Relaxed structures: amorphous Ge21Ga15S64

A learned potential made each cell by melting and quenching, and set its density. DFT then relaxed only the atoms.

A cell of the glass (Ga12Ge17S51), relaxed in r2SCAN-D3:
80
Lattice="12.7868 0 0 0 12.7868 0 0 0 12.7868" pbc="T T T"
S 8.296 1.133 0.247
S 12.692 4.28 0.249
S 5.675 5.993 0.184
S 1.394 7.674 0.34
Ge 6.088 1.427 0.512
S 10.42 7.156 0.491
S 5.637 11.952 0.517
Ge 10.615 4.964 0.565
Ge 7.967 11.791 0.781
Ga 12.254 7.779 1.598
S 2.909 4.321 1.723
S 2.562 0.709 1.769
S 12.123 9.986 2.306
S 9.723 4.121 2.383
Ga 3.987 11.861 2.386
S 5.846 2.299 2.543
Ge 3.611 2.441 2.591
S 3.225 9.783 2.759
S 8.298 11.36 2.93
S 12.738 6.497 3.485
Ge 10.261 10.402 3.489
S 12.664 2.675 3.678
Ga 11.454 4.559 3.692
S 9.538 8.401 4.264
S 5.052 12.175 4.345
S 5.894 8.47 4.615
Ge 4.355 10.065 4.685
Ge 0.419 10.666 4.735
S 3.335 2.937 4.857
S 11.122 11.699 5.004
Ga 11.454 7.387 5.189
Ge 1.094 2.646 5.469
S 10.384 5.306 5.662
S 6.472 5.485 5.679
Ga 7.681 9.141 5.774
S 6.857 1.794 5.866
S 2.875 6.543 6.012
S 0.866 0.634 6.266
Ga 4.678 1.63 6.3
S 7.638 11.328 6.258
S 12.653 8.773 6.497
S 3.186 10.234 6.568
Ge 4.68 5.718 6.904
Ga 6.721 3.677 6.991
S 0.721 4.167 7.07
Ga 2.115 8.35 7.153
S 10.301 2.112 7.256
Ge 11.289 4.068 7.364
S 8.553 7.81 7.371
S 4.503 3.686 7.868
S 4.116 0.264 7.951
Ge 1.909 0.438 8.257
Ge 7.892 11.405 8.438
S 10.033 11.077 8.779
S 0.813 11.391 8.777
S 5.438 6.588 8.919
Ge 7.208 8.091 9.022
S 7.742 3.783 9.113
S 11.14 5.463 9.107
S 7.319 0.636 9.174
Ge 9.273 1.885 9.386
S 6.381 10.064 9.482
S 2.265 8.444 9.557
S 1.437 1.719 9.982
Ge 9.112 5.302 10.048
Ga 3.71 6.993 10.419
S 11.764 9.112 10.708
S 8.295 7.233 10.759
Ga 0.696 12.505 10.797
S 2.708 5.022 10.908
Ge 10.534 10.923 10.97
Ge 0.507 5.991 11.542
Ga 1.044 9.366 11.533
S 11.375 0.014 11.696
S 5.033 2.444 11.692
S 9.145 4.084 11.896
S 4.922 7.709 12.233
S 1.951 11.249 12.205
S 8.851 10.204 12.326
Ga 4.096 4.305 12.589

A cell of the glass (Ga12Ge17S52), relaxed in r2SCAN-D3:
81
Lattice="12.8419 0 0 0 12.8419 0 0 0 12.8419" pbc="T T T"
S 4.631 9.389 0.097
S 2.052 7.285 0.225
S 3.548 0.028 0.333
S 9.033 1.42 0.338
Ga 9.773 8.64 0.775
S 12.346 0.099 0.979
S 5.807 2.255 1.192
Ge 7.95 5.542 1.239
Ge 0.834 5.723 1.204
S 11.857 9.196 1.309
S 5.777 5.96 1.453
Ge 3.135 8.696 1.59
S 8.892 10.88 1.621
S 2.075 3.974 1.873
Ga 11.259 11.23 2.034
S 9.181 7.043 2.237
S 1.738 10.333 2.291
Ge 7.777 1.561 2.438
Ge 3.139 12.07 2.358
Ga 5.886 4.079 2.615
S 8.263 3.911 2.883
Ge 12.81 0.769 3.032
S 12.755 6.192 3.176
S 11.855 2.725 3.474
S 3.827 7.844 3.529
S 2.107 0.77 3.642
S 4.895 11.524 3.61
Ge 0.726 4.164 3.663
S 11.477 12.152 4.123
S 4.755 3.492 4.423
Ga 4.008 9.753 4.716
S 11.541 9.369 4.883
S 10.113 8.13 5.519
S 1.769 4.046 5.58
S 7.048 6.345 5.569
Ge 5.813 4.566 6.011
S 10.937 4.685 6.061
S 2.269 10.483 6.143
Ga 0.269 9.471 6.645
S 5.344 9.496 6.73
Ga 12.837 3.821 6.944
S 12.473 1.589 7.034
Ge 11.097 6.648 7.011
S 6.962 3.034 7.172
S 0.327 7.322 7.227
Ga 5.883 7.341 7.226
S 4.175 5.66 7.279
Ga 3.503 9.912 8.102
S 9.711 0.146 8.231
Ge 2.142 0.106 8.363
S 3.594 2.338 8.413
S 9.478 9.628 8.522
S 0.012 10.84 8.518
S 9.809 6.277 8.783
Ge 11.443 1.363 8.942
Ge 5.745 3.07 9.018
S 0.649 4.733 9.034
Ge 5.076 5.371 9.432
S 2.636 8.287 9.362
S 6.314 7.172 9.454
S 3.841 11.668 9.599
Ge 9.342 11.439 9.771
Ga 2.446 3.585 9.881
Ge 10.137 8.106 10.016
Ge 0.827 9.403 10.048
S 10.535 2.865 10.218
S 0.558 0.618 10.28
S 6.55 1.648 10.442
S 12.211 7.899 10.777
Ga 12.359 3.95 10.914
S 7.474 11.502 11.036
S 3.624 5.092 11.058
S 1.195 2.239 11.406
S 10.789 11.637 11.428
S 8.734 8.155 11.698
S 1.139 10.566 11.893
Ga 3.363 10.984 11.904
S 8.251 4.727 12.033
Ga 7.241 2.743 12.278
Ge 8.932 12.077 12.601
S 11.931 5.111 12.765

A cell of the glass (Ga12Ge17S52), relaxed in r2SCAN-D3:
81
Lattice="12.8419 0 0 0 12.8419 0 0 0 12.8419" pbc="T T T"
Ga 7.521 0.309 0.102
S 5.893 8.403 0.081
S 5.57 12.113 0.085
S 12.714 1.155 0.345
Ga 0.489 11.785 0.329
Ge 6.877 3.812 0.42
S 8.212 5.575 0.641
Ge 9.5 10.128 0.707
S 11.408 5.907 1.006
S 3.008 2.41 1.228
S 11.865 10.12 1.155
S 2.464 11.144 1.195
S 10.036 2.607 1.694
S 2.355 6.005 1.876
S 2.607 8.097 1.878
Ge 9.767 4.728 2.017
Ge 1.029 2.075 2.118
Ge 5.063 8.144 2.08
Ga 5.84 11.783 2.246
S 8.105 12.572 2.35
S 6.533 3.052 2.545
Ge 0.1 5.791 2.587
Ga 4.375 2.31 3.032
S 5.577 6.21 3.024
Ga 8.53 1.833 3.2
Ga 2.46 12.113 3.189
S 0.156 3.736 3.419
S 5.558 9.803 3.393
S 4.525 0.132 3.75
S 0.782 0.614 3.765
Ge 3.648 5.59 3.948
S 12.55 7.516 3.911
S 9.176 5.415 4.051
Ga 1.806 8.303 4.152
S 3.519 3.593 4.693
S 2.38 10.43 4.961
S 9.7 1.811 5.128
S 2.983 6.964 5.485
S 11.529 10.506 5.525
S 6.38 2.195 5.584
Ge 9.709 3.937 5.678
S 11.792 4.288 6.426
Ge 0.713 10.779 6.422
S 6.602 11.502 6.488
S 3.672 0.922 7.011
Ge 5.929 0.654 7.084
S 5.976 8.167 7.172
S 8.542 4.665 7.402
Ge 11.341 9.247 7.374
Ga 6.646 3.426 7.516
S 10.099 7.481 7.472
S 0.729 12.667 7.626
S 4.842 4.766 7.781
S 0.656 9.089 7.867
Ge 11.511 5.715 8.078
Ga 5.762 10.205 8.117
S 0.815 6.032 8.549
S 10.288 11.09 8.563
Ge 5.548 6.63 8.677
Ge 2.911 12.643 8.715
S 6.697 1.576 8.903
S 3.642 10.596 9.007
Ga 12.102 12.297 9.481
S 11.68 1.578 9.862
S 10.836 5.199 10.149
S 7.223 6.389 10.199
S 3.949 7.214 10.175
S 6.861 10.459 10.182
Ge 8.989 10.514 10.376
Ge 0.128 5.645 10.642
S 2.622 0.765 10.681
Ga 0.722 2.008 10.987
S 0.382 10.949 10.97
S 9.872 8.684 11.39
Ge 5.523 6.591 11.599
S 1.273 4.086 11.69
S 7.756 2.302 11.946
S 0.694 7.435 11.88
Ga 12.086 9.13 11.875
S 9.47 12.026 12.007
S 4.937 4.643 12.52

A cell of the glass (Ga12Ge17S51), relaxed in r2SCAN-D3:
80
Lattice="12.7868 0 0 0 12.7868 0 0 0 12.7868" pbc="T T T"
S 1.487 11.485 0.009
S 10.76 4.3 0.101
Ge 2.46 4.446 0.343
S 7.518 5.502 0.297
S 4.307 7.306 0.569
S 7.298 1.736 0.942
Ga 6.12 3.696 0.921
S 1.017 7.803 1.069
Ge 10.518 9.974 1.322
S 10.402 7.641 1.76
Ga 1.069 9.882 1.843
S 8.618 10.993 1.759
Ga 10.525 3.837 2.424
Ge 5.072 6.635 2.545
S 12.002 10.951 2.583
Ga 12.519 7.006 2.658
S 6.743 8.106 2.761
S 10.056 1.697 2.882
S 5.391 4.444 2.9
S 12.71 4.578 2.898
S 1.457 1.314 3.343
S 2.73 10.3 3.341
Ga 8.755 7.371 3.358
S 8.866 5.081 3.589
S 5.208 0.276 4.186
S 3.465 6.701 4.183
Ge 1.055 3.148 4.482
S 10.96 1.632 4.733
S 0.142 7.932 4.673
Ge 2.384 8.587 4.677
Ga 3.188 0.954 4.811
S 8.389 12.288 5.006
S 9.541 8.729 5.109
S 3.182 3.437 5.313
S 5.909 9.772 5.622
Ge 6.331 11.943 5.767
Ge 8.783 5.034 5.921
Ge 9.231 1.232 6.14
Ga 11.217 7.664 6.334
S 7.055 6.34 6.436
Ga 7.635 8.551 6.426
S 0.13 3.032 6.523
S 7.904 3.051 6.502
S 10.79 5.48 6.693
S 2.694 9.271 6.785
S 2.636 0.378 6.923
Ge 2.198 2.507 7.197
S 1.408 6.113 7.784
S 6.19 12.614 7.903
S 9.971 0.301 8.043
S 11.906 8.928 8.072
Ge 1.237 8.296 8.192
S 8.404 9.341 8.537
Ga 8.161 11.875 8.651
S 2.879 3.277 9.115
Ge 1.221 4.741 9.599
S 12.074 3.621 9.684
S 0.149 11.99 9.74
S 5.796 6.898 9.823
S 9.468 6.24 10.063
S 3.432 12.706 10.051
Ge 7.778 7.796 10.156
S 2.276 8.904 10.161
S 8.08 3.007 10.283
Ge 1.959 11.042 10.586
S 8.378 12.221 11.017
S 1.72 5.851 11.379
Ge 5.123 12.775 11.38
Ge 7.264 1.379 11.568
Ge 8.921 4.689 11.575
Ga 12.359 2.691 11.724
Ge 12.182 11.92 11.847
S 4.688 3.897 11.949
Ga 5.488 6.078 11.9
S 11.07 10.001 11.94
S 7.968 8.578 12.185
S 11.084 0.909 12.404
S 1.554 2.39 12.578
Ga 7.491 10.708 12.606
S 5.236 11.105 12.737

A cell of the glass (Ga12Ge17S52), relaxed in r2SCAN-D3:
81
Lattice="12.8419 0 0 0 12.8419 0 0 0 12.8419" pbc="T T T"
Ge 1.726 2.484 0.273
Ge 5.994 12.009 0.441
Ge 12.619 10.277 0.463
S 12.402 2.859 0.927
S 12.596 6.726 0.878
S 2.493 4.532 1.012
Ga 8.107 6.193 1.193
S 1.878 10.239 1.171
S 3.108 1.217 1.358
S 9.675 0.592 1.908
Ga 0.296 4.894 1.931
S 6.251 0.824 1.996
S 11.097 9.854 2.067
Ga 2.034 12.237 2.098
S 6.129 5.805 2.184
Ge 11.566 7.735 2.542
Ga 11.496 1.528 2.778
S 9.863 6.359 3.002
S 0.182 12.724 3.4
S 6.292 9.133 3.528
Ga 5.384 0.306 3.971
S 0.384 4.31 4.044
S 3.52 11.734 3.971
Ge 6.016 6.976 4.058
S 10.249 2.751 4.302
S 0.004 7.976 4.397
S 4.879 2.381 4.872
S 4.061 6.643 5.02
Ga 9.278 7.12 5.131
Ga 1.723 12.537 5.091
S 7.203 12.18 5.209
S 9.592 9.315 5.326
Ge 12.739 6.002 5.406
Ga 7.42 9.735 5.358
S 7.362 6.133 5.617
S 10.638 12.41 5.953
S 1.832 1.78 6.14
Ge 10.156 1.716 6.21
Ge 3.969 8.535 6.392
S 10.731 5.897 6.524
S 1.142 10.935 6.517
Ge 4.106 1.937 6.843
S 1.438 5.291 6.81
S 8.167 2.258 7.156
S 6.195 9.15 7.227
Ge 7.121 0.259 7.26
Ge 12.278 11.96 7.375
S 0.416 1.377 7.777
S 11.7 2.629 7.753
S 4.942 0.215 7.921
S 4.094 3.762 8.102
S 0.039 8.246 8.348
Ga 1.652 6.694 8.514
Ga 10.793 7.134 8.637
S 3.818 7.295 8.575
S 8.152 11.811 8.704
S 9.418 8.901 8.933
Ge 7.31 8.234 9.095
S 11.815 11.536 9.4
S 7.326 6.048 9.464
Ga 0.554 9.914 9.967
S 2.646 10.634 9.996
Ge 3.118 3.579 10.098
S 10.817 5.571 10.223
Ga 3.976 8.846 10.293
S 1.51 5.231 10.415
S 6.159 9.362 10.632
Ge 7.998 12.808 10.724
S 1.945 1.877 10.926
S 9.697 1.395 11.037
Ge 8.852 6.011 11.2
S 6.075 0.691 11.441
S 4.716 4.407 11.377
S 12.241 8.952 11.619
Ge 3.104 5.8 12.008
S 8.717 11.234 12.177
S 3.312 7.87 12.357
S 8.75 7.767 12.554
S 12.398 12.41 12.636
Ge 10.195 0.005 12.714
S 8.421 4.403 12.657

A cell of the glass (Ga12Ge17S51), relaxed in r2SCAN-D3:
80
Lattice="12.7868 0 0 0 12.7868 0 0 0 12.7868" pbc="T T T"
S 12.425 1.372 0.117
S 2.687 12.132 0.176
Ge 4.141 1.038 0.301
S 6.096 0.01 0.352
S 5.914 3.795 0.586
S 12.389 10.482 0.734
Ga 8.007 1.104 0.84
S 2.277 8.029 1.207
S 9.538 12.093 1.184
S 2.042 4.892 1.296
Ge 9.772 7.463 1.448
Ge 11.796 12.443 1.436
S 9.444 5.206 1.455
Ga 1.871 2.948 2.234
Ge 7.518 4.457 2.249
S 11.915 7.433 2.166
S 3.643 1.655 2.368
S 8.349 8.757 2.485
S 8.029 2.296 2.881
Ge 3.122 9.043 2.924
S 2.441 11.045 3.112
S 0.012 2.863 3.429
S 12.326 12.181 3.6
S 6.562 5.58 3.868
S 5.496 12.083 4.048
Ga 7.803 7.477 4.212
Ge 12.036 7.508 4.377
S 3.462 7.712 4.521
Ga 7.042 0.849 4.708
Ge 0.43 1.116 4.698
S 8.861 12.31 4.729
S 0.391 5.723 4.979
Ge 3.486 11.918 4.96
S 9.949 7.011 5.149
S 2.609 1.177 5.262
S 12.773 9.307 5.365
S 6.714 8.898 5.655
Ga 2.108 8.819 6.08
Ga 7.911 10.905 6.127
S 6.713 2.415 6.325
S 12.141 0.822 6.636
S 10.399 3.61 6.6
S 3.09 10.734 6.767
Ge 10.098 5.751 7.048
Ge 0.697 5.974 7.168
S 6.351 11.853 7.544
S 1.318 3.867 7.635
S 8.007 5.991 7.601
Ge 12.169 2.766 7.709
Ga 7.619 8.214 7.687
S 9.337 9.779 7.658
S 2.272 7.339 7.787
Ge 7.278 1.036 7.935
S 11.659 6.613 8.327
S 9.359 0.727 8.407
S 4.707 4.759 8.414
Ge 4.226 2.625 9.034
S 5.809 8.333 9.093
Ga 9.181 11.451 9.257
S 1.446 0.101 9.63
S 11.723 2.524 9.914
Ga 5.615 6.144 9.9
S 4.619 11.77 9.889
S 6.319 1.93 9.995
S 11.25 11.354 10.418
S 2.079 9.355 10.697
Ga 5.967 10.118 10.659
Ge 12.393 0.563 10.77
S 7.558 5.62 10.947
Ge 2.708 11.495 10.861
S 7.993 10.987 11.056
S 3.647 6.332 11.22
Ge 7.273 3.522 11.417
S 3.429 2.615 11.515
S 9.029 2.467 12.14
S 9.866 8.206 12.161
Ge 3.47 8.434 12.168
Ga 10.373 10.418 12.414
Ga 3.739 4.564 12.709
S 5.407 9.229 12.678
